Relaxed structures: P-6m2 WN(0001) on P63/mmc MoS2(0001)

4 cells of WN(0001) on 3 of MoS2(0001), with [11-20] along [1-100]; the film is strained by −3.4% and −3.4% in the plane and +2.6% along its normal. The learned potential PET-MAD placed the film on the substrate, for up to three pairs of terminations. DFT then relaxed up to 6 Å on each side of the interface, with the rest of the substrate held and the rest of the film rigid, and the same atoms of each slab alone.

The interface (12 Mo, 16 N, 24 S and 16 W atoms), relaxed in r2SCAN+rVV10:
68
Lattice="0 5.4989 0 -4.7622 -2.7494 0 0 0 48" pbc="T T F"
S -3.176 -1.832 7.062
S -1.589 0.918 7.062
S -0.001 3.667 7.062
Mo -1.59 -0.916 8.618
Mo -3.177 1.833 8.618
Mo -0.002 1.833 8.618
S -3.177 -1.831 10.173
S -1.589 0.918 10.173
S -0.002 3.668 10.173
S -1.587 -0.916 13.223
S -3.175 1.833 13.223
S 0 1.833 13.223
Mo -3.175 -1.833 14.779
Mo -1.587 0.916 14.779
Mo 0 3.666 14.779
S -1.587 -0.916 16.334
S -3.175 1.833 16.334
S 0 1.833 16.334
S -3.175 -1.833 19.424
S -1.587 0.916 19.424
S 0 3.666 19.424
Mo -1.587 -0.916 20.98
Mo -3.175 1.833 20.98
Mo 0 1.833 20.98
S -3.175 -1.833 22.536
S -1.587 0.916 22.536
S 0 3.666 22.536
S -4.721 -0.942 25.529
S -3.17 1.868 25.529
S -1.616 4.552 25.529
Mo -4.755 0.909 27.038
Mo -1.582 0.909 27.024
Mo -3.169 3.66 27.168
S -3.171 1.706 28.66
S -0.101 1.888 28.665
S -1.477 4.636 28.662
W -0.883 -0.507 30.976
W -3.168 1.02 30.98
W -0.711 2.237 30.983
W -3.18 -1.832 31.087
N -2.37 -0.439 32.49
N -4.76 0.922 32.483
N -0.012 0.923 32.499
N -2.371 2.287 32.502
W -3.173 -1.826 33.946
W -3.194 0.909 33.943
W -0.782 2.319 33.947
W -0.782 5.027 33.941
N -4.759 -1.828 35.428
N -2.382 -0.457 35.43
N -4.759 0.925 35.444
N -2.38 2.298 35.429
W -3.178 0.912 36.898
W -0.797 2.287 36.898
W -3.178 3.662 36.898
W -0.797 5.036 36.898
N -2.381 -0.462 38.308
N 0 0.912 38.308
N -2.381 2.287 38.308
N 0 3.662 38.308
W -3.169 0.915 39.829
W -0.788 2.29 39.829
W -3.169 3.665 39.829
W -0.788 5.04 39.829
N -4.756 -1.835 41.003
N -2.375 -0.46 41.003
N -4.756 0.915 41.003
N -2.375 2.289 41.003

The strained slab of P-6m2 WN(0001) alone (16 N and 16 W atoms), relaxed in r2SCAN+rVV10:
32
Lattice="0 5.4989 0 -4.7622 -2.7494 0 0 0 23.04" pbc="T T F"
W -3.17 -1.817 6.51
W -0.789 -0.442 6.51
W -3.17 0.932 6.51
W -0.789 2.307 6.51
N -4.754 -1.811 7.985
N -2.373 -0.437 7.985
N -4.754 0.938 7.985
N -2.373 2.313 7.986
W -3.172 -1.82 9.435
W -0.791 -0.445 9.435
W -3.172 0.929 9.435
W -0.791 2.304 9.435
N -4.761 -1.823 10.914
N -2.38 -0.449 10.914
N -4.761 0.926 10.914
N -2.38 2.301 10.914
W -3.182 -1.837 12.383
W -0.801 -0.462 12.383
W -3.182 0.912 12.383
W -0.801 2.287 12.383
N -2.385 -0.462 13.794
N -0.004 0.913 13.794
N -2.385 2.287 13.794
N -0.004 3.662 13.794
W -3.173 0.916 15.315
W -0.792 2.29 15.315
W -3.173 3.665 15.315
W -0.792 5.04 15.315
N -4.76 -1.835 16.489
N -2.379 -0.46 16.489
N -4.76 0.915 16.489
N -2.379 2.29 16.489

The interface (12 Mo, 16 N, 24 S and 16 W atoms), relaxed in r2SCAN+rVV10:
68
Lattice="0 5.4989 0 -4.7622 -2.7494 0 0 0 48" pbc="T T F"
S -3.176 -1.832 6.882
S -1.589 0.918 6.882
S -0.001 3.667 6.882
Mo -1.59 -0.916 8.437
Mo -3.177 1.833 8.437
Mo -0.002 1.833 8.437
S -3.177 -1.831 9.993
S -1.589 0.918 9.993
S -0.002 3.668 9.993
S -1.587 -0.916 13.043
S -3.175 1.833 13.043
S 0 1.833 13.043
Mo -3.175 -1.833 14.598
Mo -1.587 0.916 14.598
Mo 0 3.666 14.598
S -1.587 -0.916 16.154
S -3.175 1.833 16.154
S 0 1.833 16.154
S -3.175 -1.833 19.244
S -1.587 0.916 19.244
S 0 3.666 19.244
Mo -1.587 -0.916 20.8
Mo -3.175 1.833 20.8
Mo 0 1.833 20.8
S -3.175 -1.833 22.355
S -1.587 0.916 22.355
S 0 3.666 22.355
S -1.589 -0.907 25.38
S -3.178 1.844 25.379
S -0.002 1.845 25.38
Mo -3.178 -1.82 26.931
Mo -1.589 0.926 26.93
Mo -0.003 3.676 26.935
S -1.591 -0.906 28.483
S -3.171 1.847 28.476
S -0.006 1.842 28.485
N -3.647 -1.166 31.201
N -1.268 0.212 31.201
N -3.653 1.584 31.21
N -1.27 2.959 31.195
W -4.445 -2.542 32.389
W -2.062 -1.167 32.392
W -4.446 0.205 32.389
W -2.065 1.582 32.39
N -3.651 -1.166 33.905
N -1.269 0.21 33.906
N -3.652 1.583 33.91
N -1.27 2.958 33.903
W -4.445 -2.54 35.331
W -2.064 -1.166 35.33
W -4.446 0.207 35.331
W -2.063 1.584 35.331
N -3.642 -1.151 36.798
N -1.261 0.224 36.798
N -3.642 1.599 36.798
N -1.261 2.973 36.798
W -4.433 -2.525 38.279
W -2.052 -1.15 38.279
W -4.433 0.225 38.279
W -2.052 1.6 38.279
N -3.636 -1.151 39.706
N -1.255 0.224 39.706
N -3.636 1.599 39.706
N -1.255 2.973 39.706
W -4.428 -2.522 41.168
W -2.047 -1.147 41.168
W -4.428 0.228 41.168
W -2.047 1.603 41.168

The strained slab of P-6m2 WN(0001) alone (16 N and 16 W atoms), relaxed in r2SCAN+rVV10:
32
Lattice="0 5.4989 0 -4.7622 -2.7494 0 0 0 23.04" pbc="T T F"
N -3.664 -1.181 6.535
N -1.283 0.193 6.535
N -3.664 1.568 6.535
N -1.283 2.943 6.535
W -4.457 -2.555 7.708
W -2.076 -1.18 7.708
W -4.457 0.194 7.708
W -2.076 1.569 7.708
N -3.663 -1.179 9.232
N -1.282 0.196 9.232
N -3.663 1.571 9.232
N -1.282 2.945 9.232
W -4.458 -2.555 10.652
W -2.076 -1.18 10.652
W -4.457 0.195 10.652
W -2.076 1.569 10.652
N -3.658 -1.169 12.12
N -1.277 0.205 12.12
N -3.658 1.58 12.12
N -1.277 2.955 12.12
W -4.448 -2.543 13.601
W -2.067 -1.168 13.601
W -4.448 0.206 13.601
W -2.067 1.581 13.601
N -3.652 -1.169 15.027
N -1.271 0.205 15.027
N -3.652 1.58 15.027
N -1.271 2.955 15.027
W -4.444 -2.54 16.489
W -2.063 -1.165 16.489
W -4.444 0.209 16.489
W -2.063 1.584 16.489
